Relaxed surfaces of ScTiN2 (R-3m)

Miller indices refer to the conventional cell with roughly a = 3.1 Å, c = 15.2 Å. A slab's termination, or an adsorbate's site, needn't be the most stable one. Unless it was free, the lattice is the bulk crystal's, which may come from another functional.

A (10-14) slab with OH added as an adsorbate (HN16OSc8Ti8), relaxed in RPBE with the first 16 atoms held:
34
Lattice="6.1994 0 0 0 6.2321 0 0 0 21.572" pbc="T T F"
N 0 3.254 6.214
N 3.1 3.254 6.214
N 0 6.207 6.245
N 3.1 6.207 6.245
Sc 1.55 1.598 6.26
Sc 4.65 1.598 6.26
Ti 1.55 4.741 6.418
Ti 4.65 4.741 6.418
N 1.55 1.545 8.419
N 4.65 1.545 8.419
N 1.55 4.757 8.373
N 4.65 4.757 8.373
Ti 0 0.074 8.481
Ti 3.1 0.074 8.481
Sc 0 3.116 8.463
Sc 3.1 3.116 8.463
Ti 1.55 1.504 10.605
Ti 4.65 1.513 10.607
Sc 4.65 4.74 10.619
Sc 1.55 4.755 10.644
N 0.002 0.067 10.68
N 3.098 0.067 10.68
N 0.011 3.081 10.682
N 3.089 3.081 10.682
Ti 3.109 3.089 12.622
Ti 6.19 3.089 12.622
N 4.65 1.681 12.675
N 1.55 1.608 12.841
N 4.65 4.472 12.759
N 1.55 4.585 12.891
Sc 3.16 0 13.04
Sc 6.139 0 13.04
O 4.65 0.079 14.712
H 4.65 5.499 15.246

A (10-14) slab with OH added as an adsorbate (HN16OSc8Ti8), relaxed in RPBE with the first 16 atoms held:
34
Lattice="6.1994 0 0 0 6.2321 0 0 0 21.572" pbc="T T F"
N 0 3.254 6.214
N 3.1 3.254 6.214
N 0 6.207 6.245
N 3.1 6.207 6.245
Sc 1.55 1.598 6.26
Sc 4.65 1.598 6.26
Ti 1.55 4.741 6.418
Ti 4.65 4.741 6.418
N 1.55 1.545 8.419
N 4.65 1.545 8.419
N 1.55 4.757 8.373
N 4.65 4.757 8.373
Ti 0 0.074 8.481
Ti 3.1 0.074 8.481
Sc 0 3.116 8.463
Sc 3.1 3.116 8.463
N 0 0.071 10.631
Ti 1.531 1.514 10.609
Ti 4.668 1.514 10.609
Sc 1.533 4.739 10.633
Sc 4.666 4.739 10.633
N 3.1 0.062 10.663
N 0 3.074 10.696
N 3.1 3.084 10.694
Ti 3.1 3.119 12.643
Ti 0 3.048 12.65
Sc 3.099 0.017 12.835
N 1.552 1.629 12.775
N 4.648 1.628 12.775
N 1.571 4.547 12.839
N 4.628 4.546 12.839
Sc -0.001 6.181 13.236
O 6.198 0.047 15.161
H 6.186 5.779 15.984
